Relaxed point defects in SiC (P3m1)

Each is one defect in a periodic cell, named by the atoms that it adds and removes. Nearby atoms may have rearranged, and its site needn't be the most stable one. Unless it was free, the lattice is the bulk crystal's, which may come from another functional.

One interstitial Li atom (C280LiSi280, atomic moments summing to 0.2 μB), relaxed in r2SCAN:
561
Lattice="-6.1576 -10.6652 0 12.3152 -5.3326 0 1.5394 -7.9989 35.2431" pbc="T T T"
Si 1.54 -13.334 -0.001
Si 4.619 -13.334 -0.001
Si -3.078 -10.668 -0.001
Si 0.001 -10.668 -0.001
Si 3.079 -10.668 -0.001
Si 6.158 -10.668 -0.001
Si -4.618 -8.001 -0.001
Si -1.539 -8.002 -0.001
Si 1.54 -8.001 -0.001
Si 4.619 -8.002 -0.001
Si 7.697 -8.002 -0.001
Si -3.078 -5.335 -0.001
Si 0 -5.335 -0.001
Si 3.079 -5.335 -0.001
Si 6.158 -5.335 -0.001
Si 9.237 -5.335 -0.001
Si -1.539 -2.669 -0.001
Si 1.54 -2.669 -0.001
Si 4.619 -2.669 -0.001
Si 0 -0.002 -0.001
C 6.158 -16.001 1.886
C 1.54 -13.335 1.886
C 4.619 -13.335 1.886
C 7.697 -13.335 1.886
C -3.078 -10.668 1.886
C 0 -10.668 1.886
C 3.079 -10.668 1.886
C 6.158 -10.668 1.886
C 9.237 -10.668 1.886
C -1.539 -8.002 1.886
C 1.54 -8.002 1.886
C 4.619 -8.002 1.886
C 7.698 -8.002 1.886
C 10.776 -8.002 1.886
C 0 -5.336 1.886
C 3.079 -5.336 1.886
C 6.158 -5.336 1.886
C 9.237 -5.336 1.886
C 1.54 -2.669 1.886
C 4.619 -2.669 1.886
Si 3.08 -14.223 2.518
Si 6.158 -14.224 2.518
Si -4.617 -11.557 2.518
Si -1.539 -11.557 2.518
Si 1.54 -11.557 2.518
Si 4.619 -11.557 2.518
Si 7.698 -11.557 2.518
Si -3.078 -8.891 2.518
Si 0.001 -8.891 2.518
Si 3.079 -8.891 2.517
Si 6.158 -8.891 2.517
Si 9.237 -8.891 2.518
Si -1.539 -6.225 2.518
Si 1.54 -6.225 2.518
Si 4.619 -6.225 2.517
Si 7.698 -6.225 2.518
Si 10.776 -6.225 2.518
Si 0.001 -3.558 2.518
Si 3.079 -3.558 2.518
Si 6.158 -3.558 2.517
C 0 -14.225 4.41
C 3.079 -14.225 4.41
C 6.158 -14.225 4.41
C -4.618 -11.558 4.41
C -1.539 -11.558 4.41
C 1.54 -11.559 4.41
C 4.619 -11.558 4.41
C 7.697 -11.558 4.41
C -3.078 -8.892 4.41
C 0.001 -8.892 4.41
C 3.079 -8.892 4.41
C 6.158 -8.892 4.41
C 9.237 -8.892 4.41
C -1.539 -6.226 4.41
C 1.54 -6.226 4.41
C 4.619 -6.226 4.41
C 7.698 -6.226 4.41
C 10.776 -6.226 4.411
C 0.001 -3.559 4.41
C 3.079 -3.56 4.41
Si 6.158 -16.002 5.036
Si -1.539 -13.336 5.035
Si 1.54 -13.336 5.035
Si 4.619 -13.336 5.035
Si 7.698 -13.336 5.035
Si -3.078 -10.67 5.035
Si 0 -10.67 5.035
Si 3.079 -10.67 5.035
Si 6.158 -10.67 5.035
Si 9.237 -10.67 5.035
Si -1.539 -8.003 5.035
Si 1.54 -8.003 5.035
Si 4.619 -8.003 5.035
Si 7.698 -8.003 5.036
Si 10.776 -8.003 5.036
Si 0.001 -5.337 5.035
Si 3.079 -5.337 5.035
Si 6.158 -5.337 5.035
Si 9.237 -5.337 5.036
Si 1.54 -2.671 5.035
C 3.08 -16.004 6.922
C 6.158 -16.004 6.923
C -1.538 -13.338 6.922
C 1.54 -13.338 6.922
C 4.619 -13.338 6.922
C 7.698 -13.337 6.922
C -3.078 -10.672 6.922
C 0.001 -10.671 6.922
C 3.079 -10.672 6.922
C 6.158 -10.671 6.922
C 9.237 -10.671 6.922
C -1.538 -8.005 6.922
C 1.541 -8.005 6.922
C 4.619 -8.005 6.922
C 7.698 -8.005 6.922
C 10.777 -8.005 6.923
C 0.001 -5.339 6.922
C 3.08 -5.339 6.922
C 6.158 -5.339 6.922
C 1.54 -2.673 6.922
Si 1.54 -15.116 7.549
Si 4.619 -15.115 7.549
Si 7.698 -15.115 7.549
Si -3.078 -12.449 7.549
Si 0.001 -12.449 7.549
Si 3.079 -12.45 7.549
Si 6.158 -12.449 7.549
Si 9.237 -12.449 7.549
Si -1.539 -9.783 7.549
Si 1.54 -9.783 7.549
Si 4.619 -9.783 7.549
Si 7.698 -9.783 7.549
Si 10.777 -9.783 7.549
Si 0.001 -7.116 7.549
Si 3.08 -7.117 7.549
Si 6.158 -7.117 7.549
Si 9.237 -7.116 7.549
Si 12.316 -7.116 7.549
Si 1.54 -4.451 7.549
Si 4.619 -4.451 7.549
C 6.157 -17.784 9.437
C 1.539 -15.119 9.437
C 4.618 -15.118 9.437
C 7.697 -15.118 9.437
C -3.079 -12.452 9.437
C 0 -12.452 9.437
C 3.079 -12.452 9.437
C 6.157 -12.451 9.437
C 9.236 -12.451 9.437
C -1.539 -9.785 9.437
C 1.54 -9.785 9.437
C 4.618 -9.785 9.437
C 7.697 -9.785 9.437
C 10.776 -9.785 9.437
C 0.001 -7.119 9.437
C 3.079 -7.119 9.437
C 6.158 -7.119 9.437
C 9.236 -7.119 9.437
C 1.539 -4.453 9.436
C 4.619 -4.453 9.437
Si 4.618 -16.896 10.062
Si 0 -14.23 10.063
Si 3.078 -14.23 10.063
Si 6.157 -14.229 10.061
Si -4.618 -11.564 10.061
Si -1.539 -11.564 10.062
Si 1.539 -11.563 10.062
Si 4.617 -11.563 10.062
Si 7.697 -11.563 10.061
Si -3.079 -8.897 10.061
Si 0 -8.897 10.062
Si 3.079 -8.897 10.063
Si 6.157 -8.896 10.063
Si 9.236 -8.897 10.063
Si -1.539 -6.23 10.061
Si 1.54 -6.23 10.062
Si 4.618 -6.23 10.063
Si 7.696 -6.231 10.064
Si 0 -3.564 10.062
Si 3.079 -3.565 10.062
C -3.079 -14.233 11.95
C 4.617 -11.565 11.95
C 12.314 -8.899 11.95
C 1.54 -6.233 11.95
C 4.617 -16.899 11.951
C 7.696 -16.899 11.951
C 0 -14.233 11.951
C 3.078 -14.233 11.95
C 6.156 -14.232 11.951
C 9.236 -14.232 11.951
C -1.539 -11.567 11.951
C 1.54 -11.566 11.951
C 7.696 -11.565 11.95
C 10.776 -11.565 11.951
C 0 -8.899 11.951
C 3.079 -8.899 11.951
C 6.157 -8.899 11.951
C 9.236 -8.899 11.951
C 4.618 -6.233 11.951
C 7.696 -6.233 11.952
Si 3.077 -16.01 12.583
Si 6.155 -16.011 12.579
Si -4.618 -13.346 12.579
Si -1.54 -13.347 12.579
Si 1.538 -13.344 12.583
Si 4.615 -13.343 12.579
Si 7.695 -13.343 12.578
Si -3.079 -10.679 12.578
Si 0.001 -10.679 12.579
Si 3.078 -10.677 12.582
Si 6.155 -10.676 12.58
Si 9.236 -10.676 12.579
Si -1.539 -8.011 12.579
Si 1.541 -8.01 12.58
Si 4.618 -8.011 12.583
Si 7.696 -8.011 12.583
Si 10.775 -8.011 12.582
Si 0.001 -5.344 12.579
Si 3.079 -5.346 12.582
Si 6.157 -5.346 12.583
C -0.001 -16.013 14.477
C 3.078 -16.013 14.477
C 6.156 -16.014 14.474
C -4.619 -13.349 14.472
C -1.54 -13.35 14.472
C 1.538 -13.347 14.476
C 4.615 -13.346 14.473
C 7.696 -13.346 14.476
C -3.079 -10.682 14.475
C 0.002 -10.681 14.474
C 3.079 -10.68 14.476
C 6.154 -10.678 14.473
C 9.236 -10.68 14.474
C -1.538 -8.014 14.477
C 1.543 -8.013 14.473
C 4.618 -8.013 14.477
C 7.696 -8.014 14.477
C 10.775 -8.014 14.477
C 0.003 -5.345 14.473
C 3.079 -5.348 14.476
Si 1.538 -16.901 15.103
Si 4.615 -16.902 15.102
Si 7.694 -16.908 15.089
Si -3.079 -14.237 15.1
Si 0 -14.237 15.102
Si 3.076 -14.236 15.102
Si 6.15 -14.234 15.089
Si 9.236 -14.236 15.088
Si -1.536 -11.576 15.089
Si 1.541 -11.57 15.102
Si 4.617 -11.568 15.101
Si 7.691 -11.564 15.089
Si 10.781 -11.564 15.089
Si 0.008 -8.902 15.089
Si 3.081 -8.902 15.102
Si 6.156 -8.901 15.102
Si 9.236 -8.901 15.102
Si 12.315 -8.902 15.101
Si 1.541 -6.236 15.101
Si 4.618 -6.236 15.103
C 1.537 -16.898 16.991
C 4.616 -16.898 16.991
C 7.691 -16.915 16.979
C -3.08 -14.232 16.99
C -0.001 -14.235 16.99
C 3.074 -14.233 16.99
C 6.139 -14.227 16.979
C 9.236 -14.232 16.984
C -1.533 -11.583 16.98
C 1.542 -11.567 16.991
C 4.618 -11.565 16.99
C 7.685 -11.552 16.98
C 10.789 -11.553 16.98
C 0.02 -8.896 16.98
C 3.084 -8.898 16.991
C 6.156 -8.896 16.991
C 9.236 -8.897 16.991
C 12.314 -8.899 16.991
C 1.54 -6.231 16.99
C 4.616 -6.231 16.991
Si 3.074 -17.784 17.619
Si 6.15 -17.793 17.619
Si 7.635 -15.155 17.567
Si -1.54 -15.121 17.62
Si 1.536 -15.122 17.619
Si 4.605 -15.122 17.619
Si -3.079 -12.46 17.616
Si 0.01 -12.464 17.619
Si 3.08 -12.457 17.62
Si 6.151 -12.45 17.616
Si 9.237 -12.383 17.57
Si -1.477 -9.823 17.569
Si 1.555 -9.791 17.619
Si 4.621 -9.786 17.619
Si 7.693 -9.773 17.619
Si 10.777 -9.777 17.618
Si 0.007 -7.119 17.616
Si 3.081 -7.121 17.62
Si 6.155 -7.118 17.62
Si 1.539 -4.454 17.62
Li 9.236 -14.23 18.877
C 3.078 -17.783 19.508
C 6.158 -17.783 19.508
C -4.618 -15.116 19.509
C -1.538 -15.12 19.508
C 1.539 -15.118 19.508
C 4.618 -15.117 19.508
C 7.693 -15.12 19.509
C -3.078 -12.47 19.508
C -0.001 -12.452 19.507
C 3.076 -12.451 19.508
C 6.141 -12.44 19.508
C 9.238 -12.446 19.51
C -1.533 -9.788 19.509
C 1.541 -9.784 19.508
C 4.618 -9.781 19.508
C 7.697 -9.784 19.507
C 10.776 -9.784 19.507
C 0.019 -7.108 19.508
C 3.083 -7.117 19.508
C 6.159 -7.119 19.508
Si 4.615 -18.669 20.139
Si 7.69 -18.679 20.138
Si -3.078 -16.005 20.135
Si 0.001 -16.007 20.136
Si 3.077 -16.005 20.138
Si 6.147 -16.01 20.139
Si -1.531 -13.35 20.138
Si 1.54 -13.341 20.137
Si 4.606 -13.34 20.138
Si 0.012 -10.68 20.138
Si 3.082 -10.674 20.136
Si 6.153 -10.66 20.139
Si 9.235 -10.661 20.139
Si 12.32 -10.662 20.139
Si 1.555 -8.007 20.138
Si 4.62 -8.004 20.136
Si 7.696 -8.003 20.137
Si 9.239 -16.074 20.185
Si 7.638 -13.303 20.186
Si 10.837 -13.305 20.184
C 4.618 -18.666 22.026
C 7.696 -18.668 22.025
C -3.079 -16 22.024
C 0.001 -16.002 22.024
C 3.079 -16 22.025
C 6.159 -16 22.025
C 9.238 -16.008 22.044
C -1.537 -13.337 22.025
C 1.54 -13.335 22.025
C 4.618 -13.335 22.025
C 7.692 -13.331 22.045
C 10.784 -13.331 22.044
C 0.002 -10.668 22.024
C 3.082 -10.668 22.024
C 6.158 -10.665 22.026
C 9.238 -10.668 22.025
C 12.316 -10.667 22.026
C 1.543 -8.002 22.025
C 4.62 -8.001 22.024
C 7.698 -8.001 22.025
Si 6.156 -19.554 22.66
Si -1.539 -16.889 22.656
Si 1.539 -16.888 22.658
Si 4.615 -16.889 22.658
Si 7.691 -16.895 22.667
Si -3.078 -14.223 22.657
Si 0.003 -14.226 22.657
Si 3.078 -14.223 22.658
Si 6.149 -14.226 22.667
Si 9.238 -14.223 22.662
Si -1.53 -11.564 22.665
Si 1.545 -11.559 22.657
Si 4.62 -11.556 22.658
Si 7.696 -11.546 22.667
Si 10.778 -11.546 22.667
Si 0.012 -8.894 22.666
Si 3.084 -8.891 22.657
Si 6.158 -8.887 22.659
Si 9.236 -8.886 22.66
Si 1.542 -6.224 22.656
C -1.54 -16.886 24.55
C 1.54 -6.221 24.55
C 3.079 -19.551 24.552
C 6.158 -19.552 24.552
C 1.539 -16.885 24.552
C 4.618 -16.885 24.552
C 7.696 -16.886 24.554
C -3.079 -14.219 24.55
C 0 -14.22 24.551
C 3.079 -14.219 24.552
C 6.156 -14.22 24.555
C 9.237 -14.219 24.55
C -1.537 -11.554 24.553
C 1.54 -11.554 24.55
C 4.619 -11.553 24.551
C 7.697 -11.551 24.555
C 10.776 -11.551 24.555
C 0.003 -8.888 24.553
C 3.08 -8.887 24.55
C 6.157 -8.885 24.552
Si 1.539 -18.662 25.178
Si 4.618 -18.663 25.178
Si 7.697 -18.665 25.179
Si -3.079 -15.997 25.177
Si -0.001 -15.998 25.177
Si 3.078 -15.997 25.177
Si 6.156 -15.998 25.181
Si 9.237 -15.999 25.178
Si -1.539 -13.333 25.178
Si 1.539 -13.332 25.177
Si 4.617 -13.33 25.179
Si 7.696 -13.33 25.178
Si 10.778 -13.33 25.178
Si 0.002 -10.666 25.18
Si 3.079 -10.665 25.177
Si 6.156 -10.662 25.178
Si 9.237 -10.662 25.181
Si 12.317 -10.664 25.179
Si 1.542 -7.998 25.178
Si 4.618 -7.997 25.177
C 6.158 -21.331 27.065
C 1.539 -18.665 27.065
C 4.618 -18.665 27.065
C 7.697 -18.666 27.065
C -3.079 -15.999 27.064
C 0 -15.999 27.065
C 3.079 -15.999 27.065
C 6.157 -15.999 27.066
C 9.237 -15.999 27.064
C -1.539 -13.333 27.065
C 1.539 -13.333 27.064
C 4.618 -13.333 27.065
C 7.697 -13.333 27.064
C 10.776 -13.333 27.064
C 0.001 -10.667 27.065
C 3.078 -10.667 27.064
C 6.157 -10.666 27.065
C 9.237 -10.666 27.066
C 1.54 -8 27.065
C 4.618 -8 27.065
Si 4.618 -20.443 27.692
Si 7.697 -20.443 27.693
Si -0.001 -17.777 27.692
Si 3.079 -17.776 27.692
Si 6.157 -17.777 27.693
Si 9.236 -17.777 27.692
Si -1.54 -15.11 27.692
Si 1.539 -15.11 27.691
Si 4.618 -15.11 27.692
Si 7.697 -15.11 27.692
Si 10.776 -15.11 27.692
Si 0 -12.444 27.692
Si 3.078 -12.444 27.692
Si 6.157 -12.444 27.691
Si 9.236 -12.444 27.692
Si 12.316 -12.444 27.692
Si 1.539 -9.777 27.692
Si 4.618 -9.778 27.692
Si 7.697 -9.777 27.692
Si 3.079 -7.111 27.692
C 4.618 -20.443 29.579
C 7.697 -20.443 29.579
C -3.078 -17.777 29.579
C 0 -17.777 29.579
C 3.079 -17.777 29.579
C 6.158 -17.777 29.579
C 9.237 -17.777 29.578
C -1.539 -15.111 29.579
C 1.539 -15.111 29.578
C 4.618 -15.111 29.579
C 7.697 -15.111 29.578
C 10.776 -15.111 29.578
C 0 -12.445 29.579
C 3.079 -12.444 29.579
C 6.158 -12.444 29.578
C 9.236 -12.445 29.578
C 12.315 -12.444 29.578
C 1.54 -9.778 29.579
C 4.618 -9.778 29.578
C 7.697 -9.778 29.579
Si 7.697 -22.221 30.21
Si 0 -19.555 30.21
Si 3.079 -19.554 30.21
Si 6.158 -19.555 30.211
Si 9.236 -19.554 30.21
Si -1.54 -16.888 30.211
Si 1.539 -16.888 30.21
Si 4.618 -16.888 30.21
Si 7.697 -16.888 30.21
Si 10.776 -16.888 30.21
Si 0 -14.222 30.21
Si 3.079 -14.222 30.21
Si 6.158 -14.222 30.21
Si 9.236 -14.222 30.21
Si 12.315 -14.222 30.21
Si 1.539 -11.556 30.211
Si 4.618 -11.556 30.21
Si 7.697 -11.556 30.21
Si 10.776 -11.556 30.21
Si 3.079 -8.889 30.211
C 7.697 -22.221 32.103
C 0 -19.555 32.103
C 3.079 -19.555 32.103
C 6.158 -19.555 32.103
C 9.237 -19.555 32.103
C -1.539 -16.888 32.103
C 1.54 -16.889 32.103
C 4.619 -16.888 32.103
C 7.698 -16.889 32.102
C 10.776 -16.888 32.103
C 0.001 -14.222 32.103
C 3.079 -14.222 32.103
C 6.158 -14.222 32.102
C 9.237 -14.222 32.102
C 12.316 -14.222 32.103
C 1.54 -11.556 32.103
C 4.619 -11.556 32.102
C 7.698 -11.556 32.102
C 10.776 -11.556 32.102
C 3.079 -8.889 32.103
Si 1.54 -20.444 32.728
Si 4.619 -20.444 32.728
Si 7.698 -20.444 32.728
Si -3.078 -17.777 32.728
Si 0 -17.778 32.728
Si 3.079 -17.777 32.728
Si 6.158 -17.778 32.728
Si 9.237 -17.778 32.728
Si -1.539 -15.111 32.728
Si 1.54 -15.111 32.728
Si 4.619 -15.111 32.728
Si 7.698 -15.111 32.728
Si 10.776 -15.111 32.728
Si 0.001 -12.445 32.728
Si 3.079 -12.445 32.728
Si 6.158 -12.445 32.728
Si 9.237 -12.445 32.728
Si 12.316 -12.445 32.728
Si 1.54 -9.778 32.728
Si 4.619 -9.779 32.728
C 6.158 -23.11 34.615
C 1.54 -20.444 34.615
C 4.618 -20.444 34.615
C 7.697 -20.444 34.615
C -3.079 -17.778 34.615
C 0 -17.778 34.615
C 3.079 -17.778 34.615
C 6.158 -17.778 34.615
C 9.237 -17.778 34.615
C -1.539 -15.111 34.615
C 1.54 -15.111 34.615
C 4.618 -15.111 34.615
C 7.697 -15.111 34.615
C 10.776 -15.111 34.615
C 0 -12.445 34.615
C 3.079 -12.445 34.615
C 6.158 -12.445 34.615
C 9.237 -12.445 34.615
C 1.539 -9.779 34.615
C 4.618 -9.779 34.615

One interstitial Fe atom (C126FeSi126, charge +2), loosely relaxed in r2SCAN:
253
Lattice="9.2364 0 0 4.6182 7.9989 0 0 0 35.2431" pbc="T T T"
C 3.077 0.002 1.878
C 6.153 0.004 1.877
C 9.237 0.004 1.876
C 4.616 2.669 1.878
C 7.695 2.67 1.882
C 10.774 2.67 1.879
C 6.157 5.335 1.882
C 9.234 5.335 1.882
C 12.313 5.332 1.878
Si 3.079 1.782 2.479
Si 6.158 1.785 2.485
Si 9.237 1.785 2.485
Si 4.621 4.447 2.485
Si 7.697 4.449 2.494
Si 10.774 4.447 2.487
Si 6.16 7.114 2.485
Si 9.235 7.114 2.486
Si 12.316 7.115 2.467
C 3.084 1.786 4.395
C 6.163 1.787 4.407
C 9.241 1.787 4.405
C 4.624 4.452 4.407
C 7.702 4.452 4.408
C 10.78 4.452 4.409
C 6.163 7.118 4.406
C 9.241 7.118 4.407
C 12.32 7.119 4.368
Si 3.081 0.015 4.992
Si 6.171 0 4.97
Si 9.227 0 4.969
Si 1.55 2.667 4.994
Si 4.612 2.668 4.994
Si 7.7 2.676 5.013
Si 6.163 5.338 5.013
Si 9.235 5.337 5.014
Si 12.318 5.352 4.97
C 3.079 0.021 6.93
C 1.554 2.664 6.931
C 4.61 2.664 6.932
C 7.699 2.669 6.919
C 6.158 5.341 6.919
C 9.242 5.339 6.92
C 12.316 5.409 6.878
C 10.838 7.97 6.878
C 13.799 7.971 6.877
Si 1.392 0.808 7.472
Si 4.768 0.804 7.476
Si 7.699 0.901 7.549
Si 3.078 3.736 7.478
Si 4.626 6.223 7.549
Si 6.169 3.566 7.569
Si 9.224 3.566 7.568
Si 7.698 6.212 7.567
Si 10.767 6.222 7.552
Fe 3.083 1.785 8.195
C 1.551 0.9 9.422
C 4.609 0.899 9.427
C 7.697 0.89 9.432
C 3.079 3.548 9.428
C 6.164 3.563 9.444
C 9.231 3.564 9.443
C 4.615 6.227 9.432
C 7.697 6.219 9.442
C 10.778 6.227 9.435
Si 6.166 1.799 10.085
Si 9.225 1.799 10.083
Si 4.637 4.446 10.085
Si 7.695 4.447 10.093
Si 10.753 4.447 10.086
Si 6.166 7.095 10.083
Si 9.224 7.094 10.085
Si 12.313 7.113 10.085
Si 3.078 1.781 10.279
C 6.149 1.777 11.958
C 9.235 1.777 11.956
C 4.611 4.441 11.958
C 7.692 4.444 11.962
C 10.773 4.441 11.958
C 6.153 7.114 11.956
C 9.23 7.114 11.957
C 12.31 7.11 11.956
C 3.073 1.777 12.056
Si 4.633 2.678 12.642
Si 7.69 2.664 12.611
Si 10.746 2.678 12.641
Si 6.15 5.331 12.611
Si 9.229 5.331 12.611
Si 12.308 5.334 12.612
Si 7.69 7.97 12.641
Si 10.771 7.996 12.611
Si 13.845 7.996 12.611
C 4.611 2.664 14.504
C 7.685 2.659 14.487
C 10.759 2.664 14.504
C 6.145 5.328 14.487
C 9.226 5.328 14.487
C 12.303 5.326 14.488
C 7.686 7.987 14.503
C 10.763 7.994 14.488
C 13.844 7.994 14.488
Si 3.069 1.774 15.138
Si 6.152 1.773 15.138
Si 9.224 1.772 15.137
Si 4.609 4.445 15.138
Si 7.688 4.44 15.13
Si 10.766 4.444 15.138
Si 6.145 7.104 15.137
Si 9.231 7.104 15.138
Si 12.306 7.107 15.131
C 3.072 1.775 17.005
C 6.152 1.775 17.006
C 9.228 1.775 17.006
C 4.611 4.443 17.006
C 7.689 4.442 17.001
C 10.769 4.443 17.006
C 6.149 7.107 17.006
C 9.231 7.107 17.006
C 12.308 7.108 17.003
Si 1.534 0.888 17.644
Si 4.614 0.888 17.644
Si 7.692 0.888 17.645
Si 3.074 3.555 17.645
Si 6.153 3.555 17.643
Si 9.231 3.555 17.643
Si 4.612 6.221 17.646
Si 7.692 6.221 17.643
Si 10.772 6.222 17.645
C 1.537 0.891 19.518
C 4.616 0.891 19.518
C 7.695 0.89 19.518
C 3.077 3.557 19.518
C 6.155 3.557 19.517
C 9.234 3.557 19.517
C 4.615 6.224 19.519
C 7.695 6.223 19.517
C 10.774 6.223 19.518
Si 3.079 0.004 20.151
Si 6.157 0.004 20.152
Si 9.236 0.004 20.152
Si 4.618 2.67 20.152
Si 7.697 2.67 20.151
Si 10.775 2.67 20.152
Si 6.157 5.336 20.151
Si 9.236 5.337 20.151
Si 12.315 5.336 20.153
C 3.079 0.005 22.029
C 6.158 0.005 22.029
C 9.237 0.006 22.03
C 4.619 2.672 22.029
C 7.698 2.672 22.029
C 10.776 2.672 22.029
C 6.158 5.338 22.029
C 9.237 5.338 22.029
C 12.316 5.338 22.03
Si 3.081 1.784 22.664
Si 6.16 1.784 22.664
Si 9.239 1.785 22.664
Si 4.621 4.451 22.664
Si 7.7 4.451 22.664
Si 10.778 4.451 22.664
Si 6.16 7.117 22.664
Si 9.239 7.117 22.664
Si 12.318 7.117 22.664
C 3.082 1.785 24.553
C 6.161 1.785 24.553
C 9.239 1.785 24.553
C 4.621 4.451 24.553
C 7.7 4.451 24.553
C 10.779 4.452 24.553
C 6.161 7.118 24.553
C 9.239 7.118 24.553
C 12.318 7.118 24.553
Si 3.079 0.005 25.177
Si 6.158 0.005 25.177
Si 9.237 0.005 25.176
Si 4.618 2.671 25.177
Si 7.697 2.671 25.177
Si 10.776 2.671 25.177
Si 6.158 5.338 25.177
Si 9.237 5.338 25.177
Si 12.316 5.338 25.177
C 3.076 0.002 27.064
C 6.155 0.002 27.064
C 9.233 0.002 27.064
C 4.615 2.668 27.064
C 7.694 2.668 27.064
C 10.773 2.668 27.064
C 6.155 5.334 27.064
C 9.233 5.335 27.064
C 12.312 5.334 27.064
Si 1.533 0.888 27.684
Si 4.612 0.888 27.684
Si 7.691 0.888 27.684
Si 3.073 3.555 27.684
Si 6.152 3.555 27.684
Si 9.23 3.555 27.684
Si 4.612 6.221 27.684
Si 7.691 6.221 27.684
Si 10.77 6.221 27.684
C 1.531 0.886 29.576
C 4.61 0.886 29.576
C 7.689 0.886 29.576
C 3.07 3.552 29.576
C 6.149 3.552 29.576
C 9.228 3.552 29.576
C 4.61 6.219 29.576
C 7.689 6.219 29.576
C 10.768 6.219 29.576
Si 3.068 1.773 30.195
Si 6.147 1.773 30.196
Si 9.226 1.773 30.196
Si 4.608 4.439 30.196
Si 7.687 4.439 30.196
Si 10.765 4.439 30.196
Si 6.147 7.105 30.196
Si 9.226 7.105 30.196
Si 12.305 7.105 30.196
C 3.066 1.771 32.097
C 6.145 1.771 32.098
C 9.224 1.771 32.098
C 4.605 4.436 32.098
C 7.685 4.437 32.098
C 10.763 4.437 32.098
C 6.145 7.103 32.098
C 9.224 7.103 32.098
C 12.302 7.103 32.099
Si 1.53 0.885 32.705
Si 4.608 0.884 32.705
Si 7.687 0.885 32.706
Si 3.069 3.55 32.705
Si 6.148 3.551 32.706
Si 9.226 3.551 32.707
Si 4.609 6.217 32.706
Si 7.687 6.217 32.707
Si 10.766 6.217 32.707
C 1.532 0.887 34.607
C 4.609 0.887 34.607
C 7.689 0.887 34.609
C 3.071 3.552 34.607
C 6.15 3.553 34.609
C 9.228 3.553 34.61
C 4.61 6.219 34.609
C 7.689 6.219 34.61
C 10.768 6.219 34.61
Si 3.073 0 35.213
Si 6.15 0.001 35.213
Si 9.233 0.001 35.211
Si 4.613 2.666 35.213
Si 7.691 2.666 35.216
Si 10.771 2.666 35.213
Si 6.152 5.332 35.216
Si 9.231 5.332 35.216
Si 12.31 5.33 35.213
